Relaxed surfaces of GdNi7O12 (Im-3)

Miller indices refer to the conventional cell with roughly a = 7.2 Å. A slab's termination, or an adsorbate's site, needn't be the most stable one. Unless it was free, the lattice is the bulk crystal's, which may come from another functional.

A (110) slab with O2H added as an adsorbate (4 Gd, 1 H, 28 Ni and 50 O atoms, net moment 15.6 μB), relaxed in RPBE with the first 42 atoms held:
83
Lattice="6.3111 0 0 -2.1037 11.9003 0 0 0 25.686" pbc="T T F"
O 4.75 4.96 6.566
O 0.178 2.685 6.669
O -0.693 8.331 6.884
O 3.395 2.538 7.07
O 2.574 6.356 7.116
O 0.484 0.249 7.243
Ni 0.98 7.409 7.326
Ni 1.87 1.513 7.382
Ni 5.23 1.486 7.383
Ni -0.015 4.362 7.435
Ni 3.175 4.373 7.379
Ni 4.43 6.824 7.381
Ni -1.203 10.144 7.363
O 3.968 0.176 8.074
Ni 1.755 10.251 8.212
O -0.072 6.069 8.282
O 1.548 4.129 8.422
O 3.55 10.009 8.449
O 1.501 8.469 8.897
O -0.016 10.476 8.896
O 5.703 2.3 9.144
O 4.104 4.627 9.162
O 1.884 1.37 9.276
O 4.023 7.285 9.255
Gd 0 0 10.004
Ni 3.156 0 10.004
Ni 1.052 2.975 10.004
Ni 4.207 2.975 10.004
Ni -1.052 5.95 10.004
Gd 2.104 5.95 10.004
Ni 0 8.925 10.004
Ni 3.156 8.925 10.004
O 0.085 4.523 10.709
O 2.188 10.473 10.709
O 4.292 1.324 10.888
O 2.679 3.605 10.888
O 0.085 7.274 10.888
O -1.528 9.556 10.888
O 0.575 1.938 11.593
O 4.123 5.846 11.593
O 2.679 7.888 11.593
O -0.085 11.797 11.593
O 3.673 11.508 12.405
Ni 2.1 1.502 12.516
O 1.511 5.547 12.467
Ni 4.208 7.444 12.537
Ni 5.262 1.488 12.579
Ni -0.027 4.438 12.597
Ni 3.134 4.48 12.603
Ni 1.057 7.451 12.596
Ni -1.023 10.414 12.632
Ni 2.155 10.423 12.585
O 4.754 3.369 12.674
O 0.609 9.345 12.818
O 3.616 1.041 13.471
O 2.105 3.065 13.516
O -0.573 6.994 13.478
O 4.248 9.003 13.548
O -0.214 1.597 14.389
O 3.587 5.255 14.398
O 1.928 7.559 14.362
O 2.193 10.477 14.436
O -0.616 11.139 14.441
O -0.218 4.304 14.502
Ni 3.089 0.032 15.071
Gd 4.03 2.852 15.082
Ni 5.216 5.96 15.064
Ni 3.129 8.886 15.141
Ni 1.016 2.918 15.158
Ni 1.945 5.826 15.223
Ni 4.006 11.748 15.212
Gd -0.124 8.775 15.254
O 2.234 1.556 15.827
O 4.367 7.516 15.833
O 2.104 4.187 15.988
O 0.397 6.416 15.996
O 4.577 0.52 16.058
O 4.158 10.125 16.095
O 1.923 8.749 16.688
O 0.204 2.811 16.993
O 1.347 10.003 17.109
O 5.352 3.304 17.185
H 2.126 10.61 17.202

A (110) slab with O2H added as an adsorbate (4 Gd, 1 H, 28 Ni and 50 O atoms, net moment 18.8 μB), relaxed in RPBE with the first 42 atoms held:
83
Lattice="6.3111 0 0 -2.1037 11.9003 0 0 0 25.686" pbc="T T F"
O 5.378 3.29 6
O 0.242 2.815 6.182
O 4.153 10.109 7.144
O 4.615 0.494 7.159
O 2.143 4.21 7.172
O 0.434 6.477 7.155
O 2.302 1.586 7.345
O 4.385 7.549 7.35
Ni 1.975 5.846 7.931
Ni 4.045 11.774 7.918
Ni 1.058 2.937 8.005
Ni 3.123 0.017 8.081
Gd 4.068 2.88 8.109
Ni 5.247 5.975 8.074
Gd -0.156 8.819 8.141
Ni 3.175 8.874 8.065
O 1.901 10.258 8.645
O -0.162 4.342 8.679
O 1.936 7.596 8.737
O -0.615 11.187 8.737
O -0.165 1.612 8.77
O 3.618 5.276 8.776
O 2.15 3.065 9.642
O 3.639 1.014 9.704
O -0.563 6.997 9.689
O 4.287 9.039 9.693
O 4.783 3.382 10.501
O 0.575 9.332 10.501
Ni 2.104 1.488 10.605
Ni 5.259 1.488 10.605
Ni 0 4.463 10.605
Ni 3.156 4.463 10.605
Ni 1.052 7.438 10.605
Ni 4.207 7.438 10.605
Ni -1.052 10.413 10.605
Ni 2.104 10.413 10.605
O 1.528 5.543 10.709
O 3.632 11.494 10.709
O 0.575 1.938 11.593
O 4.123 5.846 11.593
O 2.679 7.888 11.593
O -0.085 11.797 11.593
O 4.361 1.373 12.325
O 2.68 3.656 12.329
O 0.215 7.275 12.369
O -1.425 9.666 12.417
O 0.171 4.571 12.483
O 2.135 10.481 12.484
Ni 1.019 2.979 13.138
Ni -1.009 5.919 13.122
Gd 2.198 5.936 13.087
Ni 3.228 8.91 13.143
Ni 3.118 0.114 13.167
Ni 4.228 3.041 13.169
Gd 6.206 0.058 13.294
Ni 0.025 8.869 13.316
O 1.84 1.355 13.897
O 4.159 7.27 13.921
O 5.697 2.451 14.072
O 4.119 4.671 14.059
O 1.583 8.34 14.246
O 3.596 10.025 14.687
O -0.117 10.141 14.72
O 4.089 0.106 14.844
O 1.6 3.82 15.093
O 0.145 6.013 15.08
Ni 1.777 10.128 15.055
Ni 1.342 1.931 15.65
Ni 4.583 6.464 15.629
O 0.233 0.503 15.765
Ni -1.418 9.34 15.804
Ni 4.998 1.553 15.871
Ni 3.234 4.319 15.972
Ni 0.035 4.354 15.98
Ni 1.185 7.336 16
O 2.77 6.256 16.119
O 3.456 2.497 16.224
O -0.485 7.987 16.517
O 0.011 2.69 16.767
O 4.814 4.994 16.781
O 1.98 8.964 16.809
O 3.419 8.92 17.189
H 3.521 7.978 17.46

A (110) slab with O2H added as an adsorbate (4 Gd, 1 H, 28 Ni and 50 O atoms, net moment 18.8 μB), relaxed in RPBE with the first 42 atoms held:
83
Lattice="6.3111 0 0 -2.1037 11.9003 0 0 0 25.686" pbc="T T F"
O 5.378 3.29 6
O 0.242 2.815 6.182
O 4.153 10.109 7.144
O 4.615 0.494 7.159
O 2.143 4.21 7.172
O 0.434 6.477 7.155
O 2.302 1.586 7.345
O 4.385 7.549 7.35
Ni 1.975 5.846 7.931
Ni 4.045 11.774 7.918
Ni 1.058 2.937 8.005
Ni 3.123 0.017 8.081
Gd 4.068 2.88 8.109
Ni 5.247 5.975 8.074
Gd -0.156 8.819 8.141
Ni 3.175 8.874 8.065
O 1.901 10.258 8.645
O -0.162 4.342 8.679
O 1.936 7.596 8.737
O -0.615 11.187 8.737
O -0.165 1.612 8.77
O 3.618 5.276 8.776
O 2.15 3.065 9.642
O 3.639 1.014 9.704
O -0.563 6.997 9.689
O 4.287 9.039 9.693
O 4.783 3.382 10.501
O 0.575 9.332 10.501
Ni 2.104 1.488 10.605
Ni 5.259 1.488 10.605
Ni 0 4.463 10.605
Ni 3.156 4.463 10.605
Ni 1.052 7.438 10.605
Ni 4.207 7.438 10.605
Ni -1.052 10.413 10.605
Ni 2.104 10.413 10.605
O 1.528 5.543 10.709
O 3.632 11.494 10.709
O 0.575 1.938 11.593
O 4.123 5.846 11.593
O 2.679 7.888 11.593
O -0.085 11.797 11.593
O 4.36 1.345 12.313
O 2.681 3.618 12.297
O 0.21 7.275 12.376
O -1.435 9.651 12.41
O 0.151 4.567 12.473
O 2.157 10.481 12.487
Ni 4.228 3.02 13.132
Ni -1.017 5.932 13.129
Gd 2.185 5.897 13.109
Ni 3.213 8.907 13.145
Ni 3.124 0.104 13.168
Gd 6.246 0.052 13.225
Ni 1.019 2.99 13.178
Ni 0.013 8.864 13.312
O 1.841 1.372 13.907
O 4.112 7.272 13.938
O 5.68 2.407 14.047
O 4.137 4.64 14.014
O 1.567 8.362 14.25
O -0.138 10.15 14.697
O 3.579 10.053 14.674
O 1.535 4.113 14.79
O 3.951 0.127 14.956
Ni 1.757 10.145 15.046
O 0.001 6.096 15.102
O 0.232 0.486 15.748
Ni 4.507 6.481 15.681
Ni 1.664 1.602 15.785
Ni 5.044 1.562 15.784
Ni 3.147 4.313 15.83
Ni 0.018 4.351 15.83
Ni -1.43 9.343 15.78
Ni 1.152 7.364 16.013
O 3.319 2.486 16.128
O 2.701 6.238 16.077
O 0.114 2.701 16.576
O -0.476 8.067 16.565
O 4.747 4.909 16.705
O 1.957 9.016 16.798
O 3.39 8.898 17.19
H 3.418 9.562 17.91

A (110) slab (4 Gd, 28 Ni and 48 O atoms, net moment 0.9 μB), relaxed in r2SCAN with the first 30 atoms held:
80
Lattice="6.2022 0 0 -2.0674 11.6951 0 0 0 25.5082" pbc="T T F"
O 4.689 3.316 11.713
O 0.554 9.163 11.713
Ni 2.067 1.462 11.789
Ni 5.169 1.462 11.789
Ni 0 4.386 11.789
Ni 3.101 4.386 11.789
Ni 1.034 7.309 11.789
Ni 4.135 7.309 11.789
Ni -1.034 10.233 11.789
Ni 2.067 10.233 11.789
O 1.513 5.456 11.866
O 3.581 11.303 11.866
O 0.554 1.931 12.754
O 4.073 5.726 12.754
O 2.622 7.778 12.754
O -0.062 11.574 12.754
O 4.197 1.297 13.433
O 2.622 3.525 13.433
O 0.062 7.144 13.433
O -1.513 9.372 13.433
O 0.062 4.43 13.643
O 2.13 10.277 13.643
Gd 0 0 14.321
Ni 3.101 0 14.321
Ni 1.034 2.924 14.321
Ni 4.135 2.924 14.321
Ni -1.034 5.848 14.321
Gd 2.067 5.848 14.321
Ni 0 8.771 14.321
Ni 3.101 8.771 14.321
O 1.209 9.253 7.309
O 2.305 8.659 7.496
O 4.61 0.603 8.42
O 2.107 4.123 8.401
O 0.445 6.431 8.418
O 4.228 9.998 8.452
O 2.228 1.567 8.586
O 4.294 7.405 8.594
Ni 1.984 5.783 9.223
Ni 3.133 8.766 9.249
Ni 4.08 11.655 9.249
Ni 3.127 0.05 9.289
Gd 4.013 2.835 9.34
Ni 1.094 2.917 9.284
Ni -1.023 5.898 9.307
Gd -0.12 8.693 9.317
O -0.13 4.29 9.852
O 1.963 10.155 9.887
O -0.079 1.654 10.047
O 3.579 5.215 10.054
O 1.983 7.471 10.062
O -0.53 11.114 10.08
O 3.594 1.005 10.884
O 2.143 3.051 10.887
O -0.546 6.832 10.903
O 4.156 8.888 10.853
O 1.945 1.378 15.043
O 3.951 7.23 14.98
O 1.48 8.191 15.214
O -0.113 10.408 15.159
O 5.609 2.452 15.374
O 4.11 4.449 15.389
O 1.409 3.974 15.842
O 3.63 9.854 15.89
O 4.074 0.1 16.03
Ni -0.352 4.212 16.067
O -0.246 6.013 16.215
Ni 2.345 0.687 16.755
Ni 2.076 10.076 16.829
Ni 5.116 1.445 16.944
Ni 2.941 4.084 16.907
O 2.518 6.055 16.883
Ni 1.012 7.286 16.917
Ni 3.951 7.311 16.876
Ni -0.991 10.146 16.908
O 0.533 0.344 17.028
O -0.67 8.333 17.133
O 3.445 2.31 17.347
O 2.321 8.433 17.609
O 0.556 10.725 17.748

A (110) slab (4 Gd, 28 Ni and 48 O atoms, net moment 0.9 μB), relaxed in r2SCAN with the first 42 atoms held:
80
Lattice="6.2022 0 0 -2.0674 11.6951 0 0 0 25.5082" pbc="T T F"
O 1.209 9.253 6.059
O 2.305 8.659 6.246
O 4.61 0.603 7.17
O 2.107 4.123 7.151
O 0.445 6.431 7.168
O 4.228 9.998 7.202
O 2.228 1.567 7.336
O 4.294 7.405 7.344
Ni 3.127 0.05 8.039
Ni 1.094 2.917 8.034
Ni 1.984 5.783 7.973
Ni 3.133 8.766 7.999
Ni 4.08 11.655 7.999
Gd 4.013 2.835 8.09
Ni -1.023 5.898 8.057
Gd -0.12 8.693 8.067
O -0.13 4.29 8.602
O 1.963 10.155 8.637
O -0.079 1.654 8.797
O 3.579 5.215 8.804
O 1.983 7.471 8.812
O -0.53 11.114 8.83
O 3.594 1.005 9.634
O 2.143 3.051 9.637
O 4.156 8.888 9.603
O -0.546 6.832 9.653
Ni 2.067 1.462 10.539
Ni 5.169 1.462 10.539
O 4.689 3.316 10.463
Ni 0 4.386 10.539
Ni 3.101 4.386 10.539
Ni 1.034 7.309 10.539
Ni 4.135 7.309 10.539
O 0.554 9.163 10.463
Ni -1.034 10.233 10.539
Ni 2.067 10.233 10.539
O 1.513 5.456 10.616
O 3.581 11.303 10.616
O 0.554 1.931 11.504
O 4.073 5.726 11.504
O 2.622 7.778 11.504
O -0.062 11.574 11.504
O -1.518 9.215 12.129
O 2.669 3.558 12.245
O 4.256 1.294 12.275
O 0.195 7.13 12.302
O 0.066 4.429 12.402
O 2.19 10.301 12.387
Gd -2.043 11.659 13.028
Ni 1.041 11.69 13.037
Ni 1.083 2.887 13.072
Ni 4.144 2.915 13.138
Gd 2.091 5.824 13.081
Ni 5.145 5.936 13.104
Ni 0.009 8.8 13.062
Ni 3.102 8.772 13.082
O 1.969 1.358 13.787
O 3.888 7.232 13.767
O -0.172 10.444 13.836
O 1.481 8.426 14.076
O 5.64 2.453 14.158
O 4.137 4.457 14.184
O 1.443 3.952 14.591
O 3.659 9.841 14.63
O 4.068 0.052 14.753
Ni -0.316 4.219 14.798
O -0.212 6.024 14.937
Ni 2.363 0.653 15.497
Ni 2.08 10.01 15.538
Ni -0.977 10.126 15.638
Ni 5.133 1.392 15.678
Ni 2.958 4.059 15.674
O 2.514 6.04 15.661
Ni 1.028 7.282 15.671
Ni 3.942 7.303 15.668
O 0.55 0.318 15.793
O -0.67 8.321 15.894
O 3.467 2.274 16.084
O 2.358 8.404 16.398
O 0.57 10.675 16.472

A (110) slab with O added as an adsorbate (4 Gd, 28 Ni and 49 O atoms, net moment 4.1 μB), relaxed in r2SCAN with the first 42 atoms held:
81
Lattice="6.2022 0 0 -2.0674 11.6951 0 0 0 25.5082" pbc="T T F"
O 1.209 9.253 6.059
O 2.305 8.659 6.246
O 4.61 0.603 7.17
O 2.107 4.123 7.151
O 0.445 6.431 7.168
O 4.228 9.998 7.202
O 2.228 1.567 7.336
O 4.294 7.405 7.344
Ni 3.127 0.05 8.039
Ni 1.094 2.917 8.034
Ni 1.984 5.783 7.973
Ni 3.133 8.766 7.999
Ni 4.08 11.655 7.999
Gd 4.013 2.835 8.09
Ni -1.023 5.898 8.057
Gd -0.12 8.693 8.067
O -0.13 4.29 8.602
O 1.963 10.155 8.637
O -0.079 1.654 8.797
O 3.579 5.215 8.804
O 1.983 7.471 8.812
O -0.53 11.114 8.83
O 3.594 1.005 9.634
O 2.143 3.051 9.637
O 4.156 8.888 9.603
O -0.546 6.832 9.653
Ni 2.067 1.462 10.539
Ni 5.169 1.462 10.539
O 4.689 3.316 10.463
Ni 0 4.386 10.539
Ni 3.101 4.386 10.539
Ni 1.034 7.309 10.539
Ni 4.135 7.309 10.539
O 0.554 9.163 10.463
Ni -1.034 10.233 10.539
Ni 2.067 10.233 10.539
O 1.513 5.456 10.616
O 3.581 11.303 10.616
O 0.554 1.931 11.504
O 4.073 5.726 11.504
O 2.622 7.778 11.504
O -0.062 11.574 11.504
O -1.527 9.151 12.1
O 4.153 1.287 12.172
O 2.585 3.505 12.255
O 0.16 7.111 12.264
O 0.045 4.429 12.41
O 2.209 10.3 12.388
Gd 0.013 0.008 12.989
Ni 4.14 2.913 13.047
Ni 0.003 8.783 13.02
Gd 2.088 5.75 13.097
Ni 5.163 5.87 13.088
Ni 3.121 8.742 13.084
Ni 1.055 11.683 13.053
Ni 1.042 2.907 13.191
O 5.679 2.187 13.849
O 3.927 7.177 13.822
O -0.186 10.42 13.804
O 2.047 1.352 13.893
O 4.031 4.559 13.902
O 1.488 8.465 14.041
O 0.203 6.009 14.552
O 3.649 9.86 14.573
O 4.126 0.205 14.898
O 1.426 3.803 14.897
Ni 2.371 0.495 15.479
Ni 2.117 10.063 15.516
Ni 5.483 1.567 15.606
Ni -0.151 4.605 15.613
Ni 1.01 7.378 15.598
Ni -1.011 10.051 15.598
Ni 3.356 4.477 15.708
O 0.604 0.231 15.838
O 2.43 6.148 15.76
Ni 3.924 7.244 15.812
O -0.709 8.269 15.909
O 4.885 3.24 16.147
O 4.719 5.62 16.374
O 2.401 8.478 16.359
O 0.564 10.635 16.402

A (110) slab with O added as an adsorbate (4 Gd, 28 Ni and 49 O atoms, net moment 4.3 μB), relaxed in r2SCAN with the first 42 atoms held:
81
Lattice="6.2022 0 0 -2.0674 11.6951 0 0 0 25.5082" pbc="T T F"
O 1.209 9.253 6.059
O 2.305 8.659 6.246
O 4.61 0.603 7.17
O 2.107 4.123 7.151
O 0.445 6.431 7.168
O 4.228 9.998 7.202
O 2.228 1.567 7.336
O 4.294 7.405 7.344
Ni 3.127 0.05 8.039
Ni 1.094 2.917 8.034
Ni 1.984 5.783 7.973
Ni 3.133 8.766 7.999
Ni 4.08 11.655 7.999
Gd 4.013 2.835 8.09
Ni -1.023 5.898 8.057
Gd -0.12 8.693 8.067
O -0.13 4.29 8.602
O 1.963 10.155 8.637
O -0.079 1.654 8.797
O 3.579 5.215 8.804
O 1.983 7.471 8.812
O -0.53 11.114 8.83
O 3.594 1.005 9.634
O 2.143 3.051 9.637
O 4.156 8.888 9.603
O -0.546 6.832 9.653
Ni 2.067 1.462 10.539
Ni 5.169 1.462 10.539
O 4.689 3.316 10.463
Ni 0 4.386 10.539
Ni 3.101 4.386 10.539
Ni 1.034 7.309 10.539
Ni 4.135 7.309 10.539
O 0.554 9.163 10.463
Ni -1.034 10.233 10.539
Ni 2.067 10.233 10.539
O 1.513 5.456 10.616
O 3.581 11.303 10.616
O 0.554 1.931 11.504
O 4.073 5.726 11.504
O 2.622 7.778 11.504
O -0.062 11.574 11.504
O -1.522 9.143 12.113
O 4.196 1.274 12.164
O 2.606 3.508 12.213
O 0.163 7.126 12.264
O 0.05 4.433 12.417
O 2.23 10.293 12.392
Gd 0.012 0.007 12.994
Gd 2.057 5.776 13.011
Ni 0.012 8.795 13.031
Ni 1.076 11.683 13.047
Ni 4.11 2.872 13.079
Ni 5.155 5.876 13.121
Ni 3.124 8.736 13.106
Ni 1.056 2.932 13.191
O -0.177 10.439 13.806
O 2.198 1.465 13.906
O 5.667 2.193 13.901
O 3.871 7.156 13.868
O 4.046 4.505 13.952
O 1.495 8.489 14.068
O 0.225 6.071 14.587
O 3.68 9.858 14.586
O 1.543 3.955 14.849
O 4.202 0.199 14.895
Ni 2.442 0.527 15.46
Ni 2.155 10.088 15.531
Ni 5.506 1.564 15.633
Ni -0.04 4.63 15.627
Ni 3.174 4.642 15.576
Ni 1.018 7.427 15.643
Ni -0.974 10.072 15.595
O 0.668 0.27 15.777
Ni 3.933 7.259 15.886
O -0.698 8.286 15.945
O 2.407 6.235 16.003
O 4.665 5.487 16.317
O -0.554 3.14 16.386
O 2.419 8.533 16.409
O 0.601 10.671 16.401

A (110) slab (4 Gd, 28 Ni and 48 O atoms, net moment 4.2 μB), relaxed in r2SCAN with the first 42 atoms held:
80
Lattice="6.2022 0 0 -2.0674 11.6951 0 0 0 25.5082" pbc="T T F"
O 1.209 9.253 6.059
O 2.305 8.659 6.246
O 4.61 0.603 7.17
O 2.107 4.123 7.151
O 0.445 6.431 7.168
O 4.228 9.998 7.202
O 2.228 1.567 7.336
O 4.294 7.405 7.344
Ni 3.127 0.05 8.039
Ni 1.094 2.917 8.034
Ni 1.984 5.783 7.973
Ni 3.133 8.766 7.999
Ni 4.08 11.655 7.999
Gd 4.013 2.835 8.09
Ni -1.023 5.898 8.057
Gd -0.12 8.693 8.067
O -0.13 4.29 8.602
O 1.963 10.155 8.637
O -0.079 1.654 8.797
O 3.579 5.215 8.804
O 1.983 7.471 8.812
O -0.53 11.114 8.83
O 3.594 1.005 9.634
O 2.143 3.051 9.637
O 4.156 8.888 9.603
O -0.546 6.832 9.653
Ni 2.067 1.462 10.539
Ni 5.169 1.462 10.539
O 4.689 3.316 10.463
Ni 0 4.386 10.539
Ni 3.101 4.386 10.539
Ni 1.034 7.309 10.539
Ni 4.135 7.309 10.539
O 0.554 9.163 10.463
Ni -1.034 10.233 10.539
Ni 2.067 10.233 10.539
O 1.513 5.456 10.616
O 3.581 11.303 10.616
O 0.554 1.931 11.504
O 4.073 5.726 11.504
O 2.622 7.778 11.504
O -0.062 11.574 11.504
O -1.522 9.163 12.099
O 4.18 1.27 12.191
O 2.612 3.48 12.212
O 0.096 4.448 12.427
O 0.178 7.088 12.357
O 2.191 10.307 12.391
Gd 0.005 0.029 13.011
Ni 4.166 2.908 13.02
Gd 2.124 5.771 13.042
Ni 1.064 2.902 13.141
Ni -0.01 8.781 13.058
Ni 3.103 8.77 13.078
Ni 1.044 11.684 13.056
Ni -1.013 5.857 13.151
O 3.94 7.222 13.775
O -0.196 10.431 13.819
O 2.024 1.353 13.878
O 5.68 2.225 13.879
O 4.057 4.55 13.867
O 1.47 8.454 14.076
O 3.629 9.883 14.602
O 1.529 3.911 14.726
O 4.096 0.2 14.91
O -0.234 6.041 15.008
Ni 2.343 0.521 15.477
Ni 2.09 10.065 15.543
Ni 5.348 1.595 15.641
Ni 3.242 4.286 15.554
O 2.518 6.119 15.641
Ni 0.993 7.345 15.648
Ni 3.925 7.338 15.646
Ni -1.033 10.116 15.626
Ni 0.016 4.336 15.704
O 0.565 0.302 15.851
O -0.728 8.336 15.924
O 4.762 3.345 16.247
O 2.378 8.446 16.376
O 0.538 10.675 16.437

A (110) slab with O2H added as an adsorbate (4 Gd, 1 H, 28 Ni and 50 O atoms, net moment 2 μB), relaxed in r2SCAN with the first 42 atoms held:
83
Lattice="6.2022 0 0 -2.0674 11.6951 0 0 0 25.5082" pbc="T T F"
O 0.556 10.725 6.51
O 2.321 8.433 6.65
O 3.445 2.31 6.911
O -0.67 8.333 7.125
O 0.533 0.344 7.23
Ni 5.116 1.445 7.314
Ni 1.012 7.286 7.341
Ni 2.941 4.084 7.351
O 2.518 6.055 7.375
Ni 3.951 7.311 7.382
Ni -0.991 10.146 7.35
Ni 2.076 10.076 7.429
Ni 2.345 0.687 7.503
O -0.246 6.013 8.044
O 4.074 0.1 8.229
Ni -0.352 4.212 8.191
O 1.409 3.974 8.416
O 3.63 9.854 8.368
O 5.609 2.452 8.884
O 4.11 4.449 8.87
O 1.48 8.191 9.044
O -0.113 10.408 9.099
O 1.945 1.378 9.215
O 3.951 7.23 9.278
Gd 0 0 9.937
Ni 3.101 0 9.937
Ni 1.034 2.924 9.937
Ni 4.135 2.924 9.937
Ni -1.034 5.848 9.937
Gd 2.067 5.848 9.937
Ni 0 8.771 9.937
Ni 3.101 8.771 9.937
O 0.062 4.43 10.616
O 2.13 10.277 10.616
O 4.197 1.297 10.825
O 2.622 3.525 10.825
O 0.062 7.144 10.825
O -1.513 9.372 10.825
O 0.554 1.931 11.504
O 4.073 5.726 11.504
O 2.622 7.778 11.504
O -0.062 11.574 11.504
O 1.563 5.477 12.305
Ni 4.127 7.319 12.427
Ni 2.064 1.475 12.452
Ni 5.183 1.5 12.485
Ni 0.061 4.406 12.478
Ni 3.144 4.401 12.51
Ni 1.063 7.312 12.465
O 0.552 9.149 12.507
Ni 2.059 10.213 12.5
Ni -1.031 10.251 12.483
O 3.563 11.324 12.501
O 4.733 3.343 12.673
O -0.548 6.86 13.349
O 3.597 1.036 13.368
O 2.094 3.056 13.408
O 4.113 8.894 13.376
O -0.037 1.653 14.158
O 3.588 5.19 14.232
O 1.963 7.445 14.189
O -0.526 11.102 14.172
O 0.126 4.469 14.319
O 1.887 10.105 14.381
Ni 3.118 0.053 14.927
Ni -1.025 5.899 14.948
Gd -0.146 8.687 14.93
Ni 4.073 11.648 14.95
Ni 1.071 2.947 14.992
Ni 1.968 5.766 15.041
Ni 3.104 8.749 14.994
Gd 4.085 2.832 15.109
O 2.246 1.582 15.664
O 4.27 7.395 15.66
O 4.604 0.557 15.781
O 4.198 9.996 15.754
O 2.106 4.149 15.916
O 0.443 6.439 15.891
O -0.1 2.841 16.474
O -0.652 4.106 16.842
O 2.29 8.656 16.76
H 0.127 4.71 16.913
O 1.187 9.233 16.947

A (110) slab with O2H added as an adsorbate (4 Gd, 1 H, 28 Ni and 50 O atoms, net moment 1.3 μB), relaxed in r2SCAN with the first 42 atoms held:
83
Lattice="6.2022 0 0 -2.0674 11.6951 0 0 0 25.5082" pbc="T T F"
O 1.209 9.253 6.059
O 2.305 8.659 6.246
O 4.61 0.603 7.17
O 2.107 4.123 7.151
O 0.445 6.431 7.168
O 4.228 9.998 7.202
O 2.228 1.567 7.336
O 4.294 7.405 7.344
Ni 3.127 0.05 8.039
Ni 1.094 2.917 8.034
Ni 1.984 5.783 7.973
Ni 3.133 8.766 7.999
Ni 4.08 11.655 7.999
Gd 4.013 2.835 8.09
Ni -1.023 5.898 8.057
Gd -0.12 8.693 8.067
O -0.13 4.29 8.602
O 1.963 10.155 8.637
O -0.079 1.654 8.797
O 3.579 5.215 8.804
O 1.983 7.471 8.812
O -0.53 11.114 8.83
O 3.594 1.005 9.634
O 2.143 3.051 9.637
O 4.156 8.888 9.603
O -0.546 6.832 9.653
Ni 2.067 1.462 10.539
Ni 5.169 1.462 10.539
O 4.689 3.316 10.463
Ni 0 4.386 10.539
Ni 3.101 4.386 10.539
Ni 1.034 7.309 10.539
Ni 4.135 7.309 10.539
O 0.554 9.163 10.463
Ni -1.034 10.233 10.539
Ni 2.067 10.233 10.539
O 1.513 5.456 10.616
O 3.581 11.303 10.616
O 0.554 1.931 11.504
O 4.073 5.726 11.504
O 2.622 7.778 11.504
O -0.062 11.574 11.504
O 2.668 3.51 12.217
O 0.029 7.17 12.165
O -1.554 9.377 12.197
O 4.258 1.293 12.295
O 0.082 4.459 12.418
O 2.138 10.296 12.383
Ni -0.012 8.784 13.03
Gd -2.022 11.658 13.031
Ni 1.099 2.892 13.111
Ni 4.16 2.943 13.119
Ni -1.049 5.935 13.07
Gd 2.055 5.874 13.149
Ni 3.075 8.79 13.056
Ni 1.047 11.679 13.089
O 1.973 1.306 13.826
O 3.993 7.275 13.768
O 1.49 8.14 13.906
O -0.12 10.406 13.887
O 4.138 4.552 14.039
O 5.645 2.501 14.195
O 0.094 6.055 14.64
O 2.261 11.68 14.561
O 1.535 3.927 14.728
Ni -0.262 4.289 14.9
O 3.639 9.634 14.861
Ni 3.521 7.842 15.49
Ni 5.061 1.356 15.624
O 0.462 0.302 15.718
Ni 2.089 1.129 15.682
Ni 3.135 4.258 15.707
Ni 0.917 7.41 15.694
Ni -0.932 10.206 15.666
Ni 2.071 10.268 15.659
O 2.599 6.244 15.757
O 3.467 2.277 15.957
O -0.689 8.378 15.981
O 0.573 11.019 16.394
O 2.1 8.652 16.525
O 4.902 4.373 16.561
H 4.59 6.187 17.044
O -0.97 5.521 17.35

A (110) slab (4 Gd, 28 Ni and 48 O atoms, net moment 0.9 μB), relaxed in r2SCAN with the first 42 atoms held:
80
Lattice="6.2022 0 0 -2.0674 11.6951 0 0 0 25.5082" pbc="T T F"
O 0.556 10.725 6.51
O 2.321 8.433 6.65
O 3.445 2.31 6.911
O -0.67 8.333 7.125
O 0.533 0.344 7.23
Ni 5.116 1.445 7.314
Ni 1.012 7.286 7.341
Ni 2.941 4.084 7.351
O 2.518 6.055 7.375
Ni 3.951 7.311 7.382
Ni -0.991 10.146 7.35
Ni 2.076 10.076 7.429
Ni 2.345 0.687 7.503
O -0.246 6.013 8.044
O 4.074 0.1 8.229
Ni -0.352 4.212 8.191
O 1.409 3.974 8.416
O 3.63 9.854 8.368
O 5.609 2.452 8.884
O 4.11 4.449 8.87
O 1.48 8.191 9.044
O -0.113 10.408 9.099
O 1.945 1.378 9.215
O 3.951 7.23 9.278
Gd 0 0 9.937
Ni 3.101 0 9.937
Ni 1.034 2.924 9.937
Ni 4.135 2.924 9.937
Ni -1.034 5.848 9.937
Gd 2.067 5.848 9.937
Ni 0 8.771 9.937
Ni 3.101 8.771 9.937
O 0.062 4.43 10.616
O 2.13 10.277 10.616
O 4.197 1.297 10.825
O 2.622 3.525 10.825
O 0.062 7.144 10.825
O -1.513 9.372 10.825
O 0.554 1.931 11.504
O 4.073 5.726 11.504
O 2.622 7.778 11.504
O -0.062 11.574 11.504
Ni 2.086 1.475 12.419
O 1.532 5.468 12.386
Ni 4.129 7.318 12.429
Ni 5.199 1.484 12.482
Ni 0.01 4.398 12.507
Ni 3.125 4.419 12.478
Ni 1.064 7.317 12.472
O 0.556 9.156 12.527
Ni 2.068 10.218 12.506
Ni -1.024 10.254 12.49
O 3.579 11.32 12.493
O 4.699 3.331 12.586
O 2.145 3.069 13.348
O -0.546 6.838 13.336
O 3.606 1.025 13.36
O 4.13 8.894 13.384
O -0.059 1.688 14.227
O 3.583 5.22 14.221
O 1.977 7.469 14.202
O -0.512 11.136 14.178
O -0.089 4.327 14.423
O 1.912 10.124 14.392
Gd 4.032 2.847 14.921
Gd -0.128 8.694 14.931
Ni 3.137 0.063 14.958
Ni 1.126 2.933 14.978
Ni -1.023 5.919 14.954
Ni 3.122 8.768 15.004
Ni 4.087 11.67 14.976
Ni 1.983 5.79 15.056
O 2.264 1.59 15.666
O 4.284 7.411 15.666
O 4.627 0.604 15.811
O 4.221 10.012 15.765
O 2.124 4.133 15.882
O 0.44 6.452 15.855
O 2.307 8.679 16.767
O 1.197 9.245 16.949
